Relaxed point defects in BiNbO4 (Pnna)

Each is one defect in a periodic cell, named by the atoms that it adds and removes. Nearby atoms may have rearranged, and its site needn't be the most stable one. Unless it was free, the lattice is the bulk crystal's, which may come from another functional.

Mo in place of one Nb atom (Bi16MoNb15O64, charge -1, atomic moments summing to 1.8 μB), loosely relaxed in r2SCAN:
96
Lattice="11.4203 0 0 5.7101 0 -10.0313 0 11.728 0" pbc="T T T"
O 7.79 3.521 -10.004
O 13.47 3.628 -9.993
O 6.518 8.096 -10.002
O 12.231 8.088 -10.004
O 14.736 1.149 -9.615
O 10.999 10.534 -9.647
O 16.683 10.56 -9.619
O 9.086 1.058 -9.538
Bi 7.181 0.012 -8.914
Bi 12.838 0 -8.909
Mo 9.393 2.93 -8.778
Nb 15.131 2.929 -8.777
Nb 10.556 8.793 -8.779
Nb 16.273 8.794 -8.78
Bi 7.181 5.858 -8.641
Bi 12.842 5.866 -8.649
O 9.083 4.804 -8.018
O 14.741 4.714 -7.948
O 5.268 7.032 -7.928
O 11.003 7.057 -7.905
O 13.47 2.237 -7.561
O 7.781 2.338 -7.56
O 4.909 2.241 -7.497
O 10.584 2.261 -7.47
O 6.514 9.5 -7.545
O 9.371 9.508 -7.499
O 12.231 9.51 -7.548
O 15.084 9.488 -7.493
O 6.171 4.722 -7.115
O 11.884 4.715 -7.121
O 8.107 7.043 -7.113
O 13.824 7.025 -7.115
Bi 10 5.832 -6.427
Bi 4.288 5.867 -6.414
Nb 6.569 2.946 -6.268
Nb 12.237 2.915 -6.3
Nb 7.702 8.809 -6.267
Nb 13.412 8.795 -6.277
Bi 9.989 0.025 -6.147
Bi 4.288 11.721 -6.146
O 6.173 1.151 -5.45
O 11.867 1.148 -5.424
O 8.106 10.578 -5.416
O 13.828 10.566 -5.427
O 4.887 3.641 -5.062
O 7.737 3.64 -4.966
O 10.596 3.63 -5.019
O 13.432 3.628 -5
O 3.665 8.097 -5.044
O 6.518 8.106 -4.983
O 9.365 8.114 -5.037
O 12.233 8.112 -4.979
O 3.298 1.156 -4.634
O 9.001 1.169 -4.611
O 5.25 10.573 -4.601
O 10.962 10.572 -4.609
Bi 7.127 0.017 -3.891
Bi 12.849 11.726 -3.9
Nb 3.694 2.934 -3.783
Nb 4.848 8.791 -3.759
Nb 10.558 8.801 -3.767
Nb 9.404 2.929 -3.74
Bi 12.84 5.846 -3.633
Bi 7.141 5.867 -3.623
O 3.3 4.705 -2.929
O 9.016 4.718 -2.906
O 5.257 7.028 -2.902
O 10.967 7.027 -2.913
O 2.027 2.234 -2.57
O 4.89 2.232 -2.516
O 10.603 2.217 -2.475
O 7.725 2.258 -2.532
O 3.659 9.471 -2.476
O 6.522 9.496 -2.536
O 9.378 9.488 -2.469
O 12.225 9.498 -2.529
O 6.157 4.718 -2.101
O 11.882 4.708 -2.083
O 2.393 7.012 -2.101
O 8.116 7.025 -2.093
Bi 4.275 5.843 -1.377
Bi 9.997 5.874 -1.382
Nb 0.859 2.918 -1.257
Nb 1.992 8.787 -1.258
Nb 7.702 8.8 -1.251
Nb 6.525 2.952 -1.22
Bi 4.29 0.021 -1.097
Bi 9.999 11.716 -1.112
O 0.47 1.13 -0.425
O 6.181 1.14 -0.422
O 2.403 10.543 -0.398
O 8.123 10.557 -0.392
O 4.878 3.593 -0.057
O 10.621 3.604 -0.033
O 3.66 8.07 -0.018
O 9.373 8.088 -0.024

Mo in place of one Nb atom (Bi16MoNb15O64, charge -3, atomic moments summing to 1.8 μB), loosely relaxed in r2SCAN:
96
Lattice="11.4203 0 0 5.7101 0 -10.0313 0 11.728 0" pbc="T T T"
O 16.376 3.616 -10.024
O 10.686 3.656 -9.991
O 15.051 8.1 -10.016
O 11.015 10.528 -9.787
O 14.75 1.142 -9.608
O 16.647 10.546 -9.64
O 9.068 1.118 -9.398
Nb 10.565 8.835 -8.881
Bi 7.221 11.713 -8.926
Bi 12.793 11.7 -8.948
Mo 9.361 2.917 -8.804
Nb 16.29 8.8 -8.778
Nb 15.156 2.91 -8.744
Bi 7.159 5.834 -8.599
Bi 12.833 5.867 -8.64
O 9.034 4.731 -7.951
O 14.775 4.712 -7.954
O 10.981 7.048 -7.974
O 5.274 7.024 -7.917
O 6.531 9.484 -7.614
O 9.387 9.478 -7.589
O 12.24 9.509 -7.619
O 4.985 2.242 -7.49
O 10.736 2.343 -7.477
O 13.559 2.258 -7.514
O 15.11 9.509 -7.48
O 7.852 2.352 -7.418
O 8.146 7.051 -7.159
O 13.848 7.06 -7.175
O 6.194 4.716 -7.035
O 11.947 4.788 -7.026
Bi 4.31 5.845 -6.406
Bi 10.007 5.888 -6.433
Nb 12.194 2.871 -6.326
Nb 7.699 8.847 -6.266
Nb 13.411 8.803 -6.317
Nb 6.581 2.885 -6.17
Bi 4.33 11.714 -6.119
Bi 9.941 11.719 -6.124
O 8.143 10.552 -5.54
O 11.929 1.138 -5.395
O 13.826 10.564 -5.447
O 6.145 1.172 -5.286
O 6.484 8.034 -5.05
O 12.196 8.109 -5.066
O 13.47 3.64 -4.966
O 4.887 3.66 -5.027
O 3.611 8.066 -5.049
O 9.352 8.113 -5.047
O 7.725 3.696 -4.873
O 10.655 3.66 -4.948
O 9.084 1.269 -4.694
O 5.297 10.472 -4.689
O 10.938 10.574 -4.589
O 3.361 1.087 -4.537
Bi 12.867 11.708 -3.876
Nb 9.405 2.902 -3.759
Nb 3.626 2.96 -3.815
Nb 4.84 8.74 -3.803
Nb 10.571 8.779 -3.777
Bi 12.852 5.794 -3.674
Bi 7.185 5.834 -3.64
Bi 6.903 0.002 -3.491
O 10.959 6.989 -2.962
O 3.279 4.714 -2.911
O 9.003 4.697 -2.852
O 5.239 6.997 -2.934
O 1.965 2.22 -2.61
O 6.566 9.391 -2.596
O 12.259 9.454 -2.596
O 7.667 2.179 -2.513
O 3.685 9.504 -2.521
O 10.548 2.204 -2.412
O 4.79 2.335 -2.42
O 9.429 9.419 -2.432
O 6.17 4.735 -2.105
O 11.875 4.693 -2.11
O 2.402 6.993 -2.129
O 8.144 6.999 -2.085
Bi 4.455 0.115 -1.455
Bi 4.249 5.876 -1.383
Bi 10.029 5.853 -1.383
Nb 0.841 2.904 -1.259
Nb 1.989 8.785 -1.256
Nb 7.734 8.762 -1.264
Nb 6.518 3.012 -1.189
Bi 10 0.01 -1.137
O 8.066 10.601 -0.487
O 0.483 1.11 -0.432
O 6.131 1.207 -0.373
O 2.329 10.445 -0.345
O 3.679 8.037 -0.1
O 2.114 3.534 -0.042
O 7.835 3.631 0.001
O 0.755 8.04 -0.039
O 6.532 8.042 -0.006

Mo in place of one Nb atom (Bi16MoNb15O64, charge -2, atomic moments summing to 2.8 μB), loosely relaxed in r2SCAN:
96
Lattice="11.4203 0 0 5.7101 0 -10.0313 0 11.728 0" pbc="T T T"
O 6.519 8.074 -9.988
O 12.233 8.069 -9.984
O 11.002 10.52 -9.676
O 16.692 10.538 -9.651
O 14.757 1.126 -9.587
O 9.089 1.021 -9.519
Bi 7.174 11.704 -8.921
Bi 12.824 11.719 -8.93
Mo 9.319 2.936 -8.784
Nb 15.128 2.931 -8.779
Nb 10.554 8.796 -8.779
Nb 16.268 8.795 -8.781
Bi 7.174 5.892 -8.641
Bi 12.827 5.871 -8.626
O 14.763 4.746 -7.985
O 9.095 4.855 -8.049
O 5.279 7.061 -7.894
O 11.009 7.083 -7.868
O 6.513 9.537 -7.552
O 12.231 9.545 -7.558
O 4.953 2.257 -7.513
O 10.71 2.309 -7.471
O 13.544 2.277 -7.506
O 7.829 2.361 -7.479
O 9.375 9.54 -7.507
O 15.085 9.517 -7.506
O 13.837 7.058 -7.153
O 6.182 4.755 -7.092
O 8.105 7.083 -7.134
O 11.919 4.779 -7.026
Bi 9.997 5.829 -6.409
Bi 4.284 5.865 -6.413
Nb 12.181 2.876 -6.322
Nb 6.554 2.954 -6.257
Nb 7.7 8.835 -6.269
Nb 13.404 8.807 -6.284
Bi 9.998 0.005 -6.129
Bi 4.298 11.708 -6.15
O 11.88 1.134 -5.38
O 6.162 1.163 -5.424
O 8.112 10.604 -5.426
O 13.831 10.569 -5.439
O 4.865 3.658 -5.063
O 3.656 8.111 -5.059
O 10.565 3.619 -4.998
O 6.508 8.142 -4.997
O 9.351 8.131 -5.042
O 12.215 8.132 -5.005
O 7.711 3.688 -4.929
O 13.408 3.66 -4.933
O 3.286 1.147 -4.66
O 8.991 1.17 -4.629
O 5.232 10.585 -4.58
O 10.947 10.576 -4.577
Bi 12.875 0.002 -3.878
Bi 7.14 0.08 -3.862
Nb 3.646 2.932 -3.819
Nb 4.841 8.793 -3.767
Nb 10.551 8.786 -3.761
Nb 9.358 2.923 -3.713
Bi 12.865 5.776 -3.665
Bi 7.17 5.857 -3.651
O 3.286 4.691 -2.898
O 9.001 4.718 -2.878
O 5.24 7.015 -2.942
O 10.945 7.008 -2.938
O 2.008 2.172 -2.588
O 7.703 2.21 -2.58
O 4.854 2.235 -2.531
O 10.574 2.2 -2.463
O 3.64 9.445 -2.477
O 6.501 9.47 -2.512
O 9.364 9.467 -2.462
O 12.21 9.46 -2.515
O 6.168 4.723 -2.156
O 11.866 4.69 -2.119
O 2.391 6.978 -2.079
O 8.11 7.013 -2.073
Bi 4.292 5.841 -1.392
Bi 10.007 5.873 -1.38
Nb 0.843 2.908 -1.271
Nb 1.991 8.756 -1.262
Nb 6.474 2.983 -1.207
Nb 7.696 8.786 -1.247
Bi 4.284 0.035 -1.117
Bi 9.997 11.725 -1.116
O 6.202 1.09 -0.494
O 0.472 1.105 -0.44
O 2.4 10.509 -0.388
O 8.129 10.534 -0.371
O 4.992 3.573 -0.068
O 2.11 3.513 -0.044
O 7.824 3.595 -0.015
O 10.66 3.602 -0.02
O 3.661 8.049 -0.001
O 9.373 8.067 -0.011

Mo in place of one Nb atom (Bi16MoNb15O64, atomic moments summing to 0.9 μB), loosely relaxed in r2SCAN:
96
Lattice="11.4203 0 0 5.7101 0 -10.0313 0 11.728 0" pbc="T T T"
O 7.768 3.594 -10.005
O 13.464 3.645 -9.991
O 6.52 8.124 -9.993
O 9.364 8.1 -10.025
O 12.227 8.119 -9.987
O 9.023 1.177 -9.651
O 14.731 1.159 -9.62
O 10.967 10.578 -9.585
O 16.68 10.577 -9.608
Bi 7.143 0.002 -8.925
Bi 12.861 11.718 -8.891
Mo 9.386 2.901 -8.799
Nb 15.128 2.933 -8.775
Nb 10.555 8.797 -8.763
Nb 16.268 8.792 -8.775
Bi 7.147 5.851 -8.681
Bi 12.853 5.874 -8.625
O 9.086 4.785 -8.105
O 14.733 4.713 -7.931
O 5.261 7.033 -7.929
O 10.997 7.054 -7.89
O 7.773 2.324 -7.597
O 13.426 2.25 -7.575
O 10.533 2.363 -7.583
O 4.892 2.24 -7.486
O 6.512 9.506 -7.531
O 9.377 9.501 -7.459
O 12.229 9.508 -7.523
O 15.079 9.488 -7.49
O 6.175 4.714 -7.127
O 11.876 4.708 -7.108
O 8.1 7.023 -7.138
O 13.829 7.023 -7.095
Bi 9.965 5.818 -6.459
Bi 4.295 5.867 -6.404
Nb 6.572 2.937 -6.281
Nb 7.697 8.78 -6.27
Nb 13.415 8.795 -6.259
Nb 12.297 2.957 -6.24
Bi 4.293 11.713 -6.141
Bi 9.942 11.673 -6.126
O 6.192 1.139 -5.465
O 11.858 1.153 -5.494
O 8.112 10.545 -5.384
O 13.837 10.564 -5.41
O 10.607 3.577 -5.055
O 4.927 3.635 -5.039
O 7.766 3.619 -5.001
O 13.501 3.649 -5.01
O 3.669 8.092 -5.031
O 6.518 8.086 -4.979
O 9.371 8.073 -5.035
O 12.243 8.104 -4.956
O 9.011 1.136 -4.582
O 3.296 1.176 -4.64
O 5.252 10.569 -4.591
O 10.959 10.557 -4.626
Bi 7.12 0.012 -3.878
Bi 12.832 0.022 -3.93
Nb 3.742 2.925 -3.755
Nb 10.554 8.778 -3.763
Nb 9.406 2.917 -3.75
Nb 4.852 8.783 -3.748
Bi 7.131 5.866 -3.621
Bi 12.852 5.883 -3.608
O 3.316 4.694 -2.912
O 9.026 4.708 -2.93
O 5.263 7.02 -2.892
O 10.974 7.027 -2.892
O 2.048 2.249 -2.562
O 4.929 2.174 -2.522
O 10.615 2.231 -2.481
O 7.74 2.256 -2.528
O 3.668 9.474 -2.461
O 6.523 9.498 -2.529
O 9.379 9.48 -2.473
O 12.227 9.514 -2.53
O 6.154 4.698 -2.1
O 11.875 4.704 -2.089
O 2.397 7.017 -2.071
O 8.107 7.014 -2.086
Bi 4.289 5.821 -1.356
Bi 9.984 5.851 -1.383
Nb 0.863 2.924 -1.266
Nb 1.992 8.806 -1.258
Nb 6.543 2.939 -1.212
Nb 7.705 8.794 -1.248
Bi 4.312 0.002 -1.112
Bi 9.994 11.723 -1.116
O 0.462 1.148 -0.429
O 6.176 1.149 -0.388
O 2.417 10.572 -0.4
O 8.121 10.563 -0.4
O 4.842 3.586 -0.107
O 10.612 3.612 -0.026
O 9.372 8.09 -0.022

Mo in place of one Nb atom (Bi32MoNb31O128, charge +1), relaxed in r2SCAN:
192
Lattice="11.4203 0 10.0313 -11.4203 0 10.0313 0 -11.728 10.0313" pbc="T T T"
Bi -1.43 -0.006 3.889
Bi 4.239 -0.043 3.895
O -3.308 -1.162 4.596
O 2.395 -1.167 4.621
O -2.057 -3.631 4.991
O 0.798 -3.63 5.044
O -0.457 -1.159 5.422
Bi -4.282 -0.018 6.121
Nb -0.871 -2.932 6.269
Bi 1.415 -5.869 6.397
O -0.456 -4.703 7.12
O -4.91 -2.234 7.494
O -2.057 -2.234 7.55
O 0.797 -2.23 7.498
O 3.656 -2.235 7.548
O 0.463 -7.021 7.95
O -3.31 -4.704 7.946
O 2.393 -4.699 7.921
Bi -1.431 -5.86 8.648
Nb 0.865 -8.8 8.783
Nb -3.725 -2.925 8.778
Nb 1.985 -2.92 8.776
Bi 9.99 -0.006 8.909
O 0.454 -10.571 9.625
O -3.311 -1.155 9.619
O 2.403 -1.16 9.625
O 8.114 -1.16 9.62
O -9.018 -1.132 9.643
O -0.799 -8.099 10.007
O -7.759 -3.611 10.009
O -2.052 -3.623 10.004
O 3.663 -3.633 9.987
O 2.067 -8.134 10.078
O -4.909 -3.61 10.067
O 0.804 -3.635 10.057
O 6.515 -3.624 10.052
O -0.455 -1.158 10.44
O 5.253 -1.158 10.439
O -6.176 -1.142 10.461
Bi -10.031 -0.014 11.168
Bi -4.278 -0.007 11.158
Nb -1.99 -8.797 11.284
Mo 3.674 -8.795 11.286
Nb -6.573 -2.931 11.295
Nb -0.87 -2.922 11.283
Nb 4.847 -2.934 11.274
Bi -4.284 -5.864 11.424
Bi 7.143 -5.856 11.412
Bi 1.387 -5.843 11.4
O 3.314 -7.087 12.088
O -2.404 -7.024 12.13
O -6.164 -4.704 12.134
O -0.457 -4.712 12.117
O 5.246 -4.72 12.113
O -3.656 -9.493 12.511
O 2.067 -9.455 12.484
O 4.809 -9.4 12.498
O 0.809 -2.252 12.508
O -10.617 -2.226 12.516
O -4.905 -2.236 12.521
O 6.511 -2.25 12.505
O -0.798 -9.497 12.557
O 3.661 -2.255 12.563
O -7.757 -2.234 12.586
O -2.053 -2.239 12.57
O 9.368 -2.242 12.568
O 0.452 -7.022 12.938
O 6.153 -7.026 12.932
O -9.019 -4.706 12.948
O 2.401 -4.735 12.93
O -5.258 -7.026 12.951
O -3.308 -4.706 12.952
O 8.107 -4.711 12.953
Bi 4.272 -5.872 13.641
Bi -7.137 -5.87 13.658
Bi -1.432 -5.86 13.659
Nb -4.843 -8.8 13.792
Nb 0.865 -8.791 13.785
Nb 6.593 -8.765 13.82
Nb -9.436 -2.943 13.793
Nb -3.724 -2.935 13.804
Nb 1.997 -2.943 13.787
Nb 7.695 -2.937 13.79
Bi -1.428 0.001 13.933
O -5.258 -10.575 14.632
O 0.465 -10.574 14.613
O 6.138 -10.558 14.582
O -3.311 -1.157 14.643
O 2.405 -1.173 14.636
O -6.507 -8.105 15.03
O -0.791 -8.096 15.01
O 4.902 -8.116 14.992
O 3.663 -3.655 15.019
O -7.763 -3.632 15.025
O -2.047 -3.625 15.018
O -3.658 -8.11 15.08
O 2.056 -8.1 15.058
O 7.787 -8.073 15.059
O -4.906 -3.641 15.087
O 0.811 -3.631 15.072
O 6.51 -3.627 15.078
O -2.399 -10.568 15.448
O -6.177 -1.162 15.435
O 5.259 -1.166 15.447
O 3.3 -10.577 15.46
O -0.453 -1.157 15.46
Bi 1.414 -11.72 16.171
Bi 1.428 -0.007 16.16
Nb -7.703 -8.792 16.303
Nb -1.976 -8.798 16.285
Nb 3.717 -8.801 16.297
Nb 9.444 -8.795 16.315
Nb -6.577 -2.933 16.301
Nb -0.863 -2.932 16.3
Nb 4.839 -2.932 16.3
Bi 1.429 -5.854 16.44
Bi 7.14 -5.845 16.448
Bi -4.307 -5.889 16.463
O -8.119 -7.013 17.135
O -2.414 -7.038 17.15
O 3.317 -7.019 17.133
O 9.023 -7.022 17.147
O -0.451 -4.705 17.144
O -6.175 -4.7 17.171
O 5.26 -4.696 17.157
O -9.364 -9.49 17.536
O -3.633 -9.516 17.539
O 2.054 -9.48 17.523
O 7.761 -9.48 17.516
O -4.907 -2.22 17.517
O 0.81 -2.229 17.532
O -6.518 -9.481 17.604
O -0.794 -9.498 17.565
O 4.913 -9.491 17.566
O 10.63 -9.5 17.586
O -2.048 -2.241 17.585
O 3.662 -2.212 17.584
O -5.285 -7.035 18.016
O 0.451 -7.022 17.963
O 6.16 -7.019 17.964
O -3.313 -4.709 17.963
O 2.403 -4.693 17.968
Bi -1.429 -5.866 18.668
Bi 4.28 -5.868 18.675
Bi -7.184 -5.824 18.675
Nb -4.828 -8.826 18.78
Nb 0.861 -8.792 18.808
Nb 6.577 -8.791 18.807
Nb -3.723 -2.928 18.797
Nb 1.997 -2.92 18.814
Bi -1.429 -11.724 18.941
Bi 4.284 -11.724 18.942
Bi -7.147 -11.72 18.961
O 6.164 -10.568 19.644
O -5.266 -10.568 19.665
O 0.451 -10.567 19.651
O -0.829 -8.11 20.024
O 4.904 -8.106 20.029
O -2.053 -3.628 20.034
O -6.613 -8.197 20.098
O -3.708 -8.103 20.106
O 2.044 -8.097 20.091
O 7.763 -8.097 20.086
O 0.809 -3.609 20.095
O -2.412 -10.569 20.469
O 3.305 -10.568 20.469
O 9.014 -10.566 20.465
O -8.109 -10.505 20.509
O -0.458 -1.15 20.487
Bi 1.428 -11.721 21.18
Bi 7.135 -11.727 21.175
Nb -2.011 -8.797 21.316
Nb 3.719 -8.797 21.316
Nb -0.87 -2.941 21.318
Bi 1.429 -5.868 21.45
O -2.411 -7.021 22.158
O 3.307 -7.023 22.158
O -0.453 -4.704 22.163
O -3.706 -9.486 22.523
O 2.044 -9.493 22.537
O -0.828 -9.486 22.603
O 4.904 -9.49 22.598
O 0.449 -7.027 22.975
Bi -1.43 -5.869 23.69
Nb 0.861 -8.798 23.822
Bi 4.282 -11.726 23.956
O 0.452 -10.572 24.664
O -0.795 -8.098 25.062
O 2.054 -8.109 25.104
O -2.416 -10.552 25.477
O 3.315 -10.571 25.493
Bi -4.307 -11.702 26.169
